Relaxed structures from a DFT study of the aqueous cleavage of the Ti-O bond of Ti(OH)3-OTi(OH)3 (a cluster model of TiO2) by HF2⁻; 3 further explicit waters

They can include metastable forms and fragments. Learned potentials proposed many of the starting structures.

The reactants' complex (2 F, 13 H, 10 O and 2 Ti atoms, charge -1, singlet), relaxed in B3LYP-D4 in a continuum of water:
27
pbc="F F F"
O 1.351 2.221 -2.991
Ti 0.364 1.11 -1.918
O 1.138 -0.524 -1.713
O -1.261 0.895 -2.679
O 0.185 1.833 -0.261
Ti -0.559 1.688 1.389
O -1.782 0.325 1.36
O 0.719 1.278 2.598
O -1.352 3.256 1.889
F 1.504 -1.283 2.397
F -0.563 -2.076 1.815
O 2.978 -0.936 0.184
O -2.827 -0.603 -1.087
O -0.749 -2.444 -0.927
H 2.317 2.302 -2.949
H 1.855 -0.689 -1.035
H -1.937 0.369 -2.16
H -1.438 -0.579 1.558
H 1.112 0.369 2.589
H -1.941 3.776 1.318
H 0.451 -1.71 2.104
H 3.5 -1.74 0.037
H 2.472 -1.104 1.013
H -2.621 -0.161 -0.234
H -2.189 -1.359 -1.09
H -0.07 -1.811 -1.254
H -0.658 -2.405 0.047

The products' complex (2 F, 13 H, 10 O and 2 Ti atoms, charge -1, singlet), relaxed in B3LYP-D4 in a continuum of water:
27
pbc="F F F"
O 2.422 -0.41 0.923
Ti 1.322 -1.657 0.269
O -0.18 -1.76 1.315
O 2.103 -3.317 0.201
O 0.818 -1.092 -1.402
Ti -0.369 2.196 1.019
O -0.965 3.49 1.856
O -1.965 1.779 -0.377
O 1.369 1.811 1.761
F -1.142 0.647 1.84
F 0.452 2.891 -0.561
O -1.896 -0.576 -1.519
O 1.652 1.29 -2.334
O -2.533 -2.676 0.201
H 1.531 2.009 2.696
H -0.573 -0.89 1.582
H 2.969 -3.503 -0.194
H -2.273 -1.282 -0.944
H -1.962 0.857 -0.797
H 2.056 0.471 1.282
H 1.251 1.922 -1.693
H 1.169 -0.232 -1.768
H -0.93 -0.784 -1.533
H -2.01 2.403 -1.119
H 2.61 1.401 -2.231
H -1.693 -2.46 0.672
H -3.232 -2.529 0.857

An intermediate (2 F, 13 H, 10 O and 2 Ti atoms, charge -1, singlet), relaxed in B3LYP-D4 in a continuum of water:
27
pbc="F F F"
O -0.056 2.1 -0.937
Ti 0.622 0.841 -2.001
O 0.508 1.308 -3.765
O 2.395 0.616 -1.497
O -0.257 -0.729 -1.765
Ti -0.733 -2.087 -0.652
O -2.427 -1.993 0.132
O 0.62 -3.195 -0.073
O -0.194 -0.911 1.04
F -1.286 -3.262 -1.953
F -1.021 1.549 1.338
O -3.459 0.51 0.913
O 2.362 -0.173 1.174
O 1.337 2.085 2.42
H -0.477 1.924 -0.032
H 0.394 2.222 -4.071
H 3.018 0.143 -2.072
H -3.152 -2.436 -0.339
H 1.079 -3.085 0.774
H 0.789 -0.728 1.104
H 2.134 0.659 1.655
H -3.149 -0.381 0.64
H -2.62 0.987 1.102
H -0.611 -0.013 1.147
H 2.484 0.105 0.238
H 1.285 2.018 3.385
H 0.414 1.924 2.097

An intermediate (2 F, 13 H, 10 O and 2 Ti atoms, charge -1, singlet), relaxed in B3LYP-D4 in a continuum of water:
27
pbc="F F F"
O 1.158 0.065 2.031
Ti 0.048 -1.228 1.314
O -0.463 -2.379 2.659
O 0.953 -2.099 -0.031
O -1.353 -0.461 0.576
Ti -1.744 0.587 -0.988
O -3.223 1.33 -0.872
O 2.019 1.736 -0.006
O -0.664 2.181 -0.005
F -0.675 1.161 -2.449
F -2.166 -0.991 -1.987
O -0.605 -3.159 -1.982
O 1.764 -0.135 -1.927
O -0.737 2.046 2.718
H 0.322 2.117 -0.085
H -1.386 -2.587 2.872
H 0.431 -2.573 -0.734
H 1.588 0.688 1.396
H 2.095 1.098 -0.764
H -0.815 2.219 0.975
H 0.922 0.243 -2.25
H -0.024 1.37 2.669
H -1.198 -2.374 -2.059
H 2.731 2.385 -0.107
H 1.498 -0.841 -1.294
H -0.143 -3.21 -2.832
H -0.335 2.808 3.163

The products' complex (2 F, 13 H, 10 O and 2 Ti atoms, charge -1, singlet), relaxed in B3LYP-D4 in a continuum of water:
27
pbc="F F F"
O 2.476 -0.405 1.021
Ti 1.384 -1.622 0.289
O -0.125 -1.759 1.334
O 2.231 -3.246 0.208
O 0.865 -1.018 -1.351
Ti -0.382 2.205 1.016
O -0.995 3.487 1.859
O -1.974 1.772 -0.386
O 1.357 1.84 1.757
F -1.138 0.642 1.821
F 0.417 2.929 -0.566
O -1.866 -0.598 -1.502
O 1.675 1.345 -2.308
O -2.432 -2.732 0.198
H 1.549 2.122 2.663
H -0.533 -0.889 1.58
H 2.137 -3.872 -0.527
H -2.223 -1.317 -0.93
H -1.962 0.845 -0.793
H 2.09 0.48 1.337
H 1.252 1.977 -1.68
H 1.211 -0.16 -1.731
H -0.894 -0.773 -1.508
H -2.009 2.385 -1.137
H 2.628 1.475 -2.193
H -1.602 -2.491 0.677
H -3.14 -2.623 0.851

An intermediate (2 F, 13 H, 10 O and 2 Ti atoms, charge -1, singlet), relaxed in B3LYP-D4 in a continuum of water:
27
pbc="F F F"
O 0.135 2.94 0.575
Ti -1.008 2.17 -0.375
O -2.603 3.139 -0.256
O -0.41 1.978 -2.146
O -1.228 0.339 0.226
Ti -1.809 -1.261 -0.884
O -1.227 -2.642 -0.17
O 2.209 1.315 1.152
O -0.043 -0.754 -2
F -3.535 -1.058 -0.196
F -2.495 -1.655 -2.573
O 0.994 -2.732 1.326
O 2.144 -0.948 -0.489
O 0.253 -0.264 2.341
H -0.09 0.202 -2.255
H -3.346 2.863 -0.816
H 0.395 2.417 -2.463
H 0.161 -2.846 0.799
H 2.984 1.778 1.503
H 0.789 -0.823 -1.441
H 2.224 -0.124 0.043
H -0.698 0.091 1.049
H 1.209 -3.598 1.702
H 1.534 2.011 0.933
H 1.888 -1.636 0.164
H 1.034 0.283 2.103
H 0.539 -1.185 2.15
